Relaxed point defects in Zr3AlC (Cmcm)

Each is one defect in a periodic cell, named by the atoms that it adds and removes. Nearby atoms may have rearranged, and its site needn't be the most stable one. Unless it was free, the lattice is the bulk crystal's, which may come from another functional.

Co in place of one Zr atom (Al12C12CoZr35, net moment 1.5 μB), relaxed in r2SCAN:
60
Lattice="-10.2271 0 0 5.1135 5.8357 9.1504 0 23.343 18.3009" pbc="T T T"
C -6.821 0.016 0.013
C -3.406 0.016 0.013
Al -5.114 2.916 2.289
Zr -6.845 4.321 4.167
Zr -3.382 4.321 4.167
Zr 0 4.345 4.289
C -8.517 5.835 4.594
C -5.114 5.807 4.569
C -1.71 5.835 4.594
Zr -5.114 5.321 6.864
Zr -1.713 5.327 6.883
Zr 1.713 5.327 6.883
Zr -6.802 7.338 8.767
Zr -3.425 7.338 8.767
Zr 0 7.345 8.757
C -6.799 11.655 9.149
C -3.428 11.655 9.149
C 0 11.636 9.151
Zr -1.717 10.147 9.524
Zr 1.717 10.147 9.524
Co -5.114 10.489 9.495
Al -3.611 8.842 11.358
Al 3.611 8.842 11.358
Zr -6.765 12.111 11.429
Zr -3.462 12.111 11.429
Zr 0 12.148 11.433
Al -8.503 14.53 11.439
Al -1.724 14.53 11.439
Al -5.114 14.55 11.437
Zr -6.819 16.019 13.34
Zr -3.408 16.019 13.34
Zr 0 16.035 13.312
C -5.114 17.502 13.741
Zr -1.703 13.141 14.101
Zr 1.703 13.141 14.101
Zr -5.114 13.162 14.122
Al -3.367 14.598 16.003
Al 0 14.602 16.009
Al 3.367 14.598 16.003
Zr -5.114 16.971 16.011
Zr -1.666 16.969 16.02
Zr 1.666 16.969 16.02
Al -5.114 20.43 16.057
Zr -3.387 18.959 17.924
Zr 0 18.951 17.917
Zr 3.387 18.959 17.924
C 0 23.349 18.313
Zr -5.114 21.877 18.724
Zr -1.711 21.857 18.688
Zr 1.711 21.857 18.688
Zr 0 23.797 20.604
Zr -6.879 23.935 20.589
Zr -3.348 23.935 20.589
C -3.408 23.342 22.873
C 3.408 23.342 22.873
Zr -5.114 24.842 23.259
Zr -1.7 24.836 23.265
Zr 1.7 24.836 23.265
Al -3.407 26.276 25.166
Al 3.407 26.276 25.166

Co in place of one Al atom (Al11C12CoZr36, net moment 0.5 μB), relaxed in r2SCAN:
60
Lattice="-10.2271 0 0 5.1135 5.8357 9.1504 0 23.343 18.3009" pbc="T T T"
Al -8.507 2.911 2.288
Al -5.114 2.901 2.288
Al -1.72 2.911 2.288
Zr -6.825 4.35 4.192
Zr -3.402 4.35 4.192
Zr 0 4.351 4.182
C -5.114 5.829 4.576
Zr -5.114 5.319 6.87
Zr -1.706 5.32 6.866
Zr 1.706 5.32 6.866
Zr -6.826 7.314 8.764
Zr -3.402 7.314 8.764
Zr 0 7.317 8.759
C -5.114 5.847 9.156
C 0 11.664 9.15
Zr -5.114 10.187 9.543
Zr -1.712 10.186 9.534
Zr 1.712 10.186 9.534
Zr 0 12.167 11.438
Zr -6.765 12.254 11.438
Zr -3.462 12.254 11.438
Co -5.114 14.547 11.438
Al -8.558 14.556 11.438
Al -1.669 14.556 11.438
Zr -6.765 15.992 13.25
Zr -3.462 15.992 13.25
Zr 0 16.008 13.353
C -3.413 11.686 13.721
C 3.413 11.686 13.721
C -8.516 17.492 13.721
C -1.711 17.492 13.721
Zr -5.114 13.178 14.096
Zr -1.699 13.156 14.122
Zr 1.699 13.156 14.122
Al -3.408 14.614 16.01
Al 0 14.607 16.025
Al 3.408 14.614 16.01
Zr -5.114 16.991 16.006
Zr -1.706 16.991 16.011
Zr 1.706 16.991 16.011
Zr -6.812 18.992 17.905
Zr -3.415 18.992 17.905
Zr 0 19.014 17.931
C -1.701 17.521 18.306
C 1.701 17.521 18.306
C -6.824 23.328 18.306
C -3.403 23.328 18.306
Zr -5.114 21.844 18.674
Zr -1.652 21.827 18.777
Zr 1.652 21.827 18.777
Zr -6.828 23.848 20.588
Zr -3.399 23.848 20.588
Zr 0 23.912 20.588
C 0 23.354 22.87
Zr -5.114 24.824 23.267
Zr -1.712 24.821 23.263
Zr 1.712 24.821 23.263
Al -3.408 26.286 25.167
Al 0 26.279 25.152
Al 3.408 26.286 25.167

Co in place of one C atom (Al12C11CoZr36), relaxed in r2SCAN:
60
Lattice="-10.2271 0 0 5.1135 5.8357 9.1504 0 23.343 18.3009" pbc="T T T"
C -6.771 0 0
C -3.456 0 0
Co 0 0 0
Al -8.5 2.919 2.306
Al -5.114 2.906 2.296
Al -1.727 2.919 2.306
Zr 0 4.34 4.191
Zr -6.827 4.356 4.197
Zr -3.4 4.356 4.197
Zr -5.114 5.297 6.782
Zr -1.67 5.323 6.844
Zr 1.67 5.323 6.844
Al -5.114 8.737 6.877
Zr 0 7.334 8.752
Zr -3.254 7.399 8.772
Zr 3.254 7.399 8.772
C -6.815 11.671 9.15
C -3.413 11.671 9.15
C 0 11.671 9.15
Zr -5.114 10.176 9.549
Zr -1.717 10.181 9.534
Zr 1.717 10.181 9.534
Zr -6.801 12.207 11.435
Zr -3.427 12.207 11.435
Zr 0 12.161 11.431
Al -8.557 14.554 11.469
Al -1.67 14.554 11.469
Zr -6.825 16.006 13.348
Zr -3.402 16.006 13.348
Zr 0 16.019 13.352
C -3.409 11.681 13.715
C 0 11.679 13.702
C 3.409 11.681 13.715
C -8.523 17.498 13.736
C -5.114 17.5 13.749
C -1.704 17.498 13.736
Zr -5.114 13.159 14.1
Zr -1.712 13.173 14.103
Zr 1.712 13.173 14.103
Al -3.444 14.625 15.982
Al 3.444 14.625 15.982
Zr -5.114 17.018 16.02
Zr -1.687 16.972 16.016
Zr 1.687 16.972 16.016
Zr -6.831 18.998 17.917
Zr -3.397 18.998 17.917
Zr 0 19.002 17.902
Zr -8.367 21.78 18.679
Zr -5.114 21.844 18.699
Zr -1.86 21.78 18.679
Al 0 20.442 20.575
Zr -6.783 23.855 20.608
Zr -3.444 23.855 20.608
Zr 0 23.881 20.67
Zr -5.114 24.839 23.26
Zr -1.714 24.823 23.255
Zr 1.714 24.823 23.255
Al -3.386 26.26 25.146
Al 3.386 26.26 25.146
Al 0 26.272 25.156
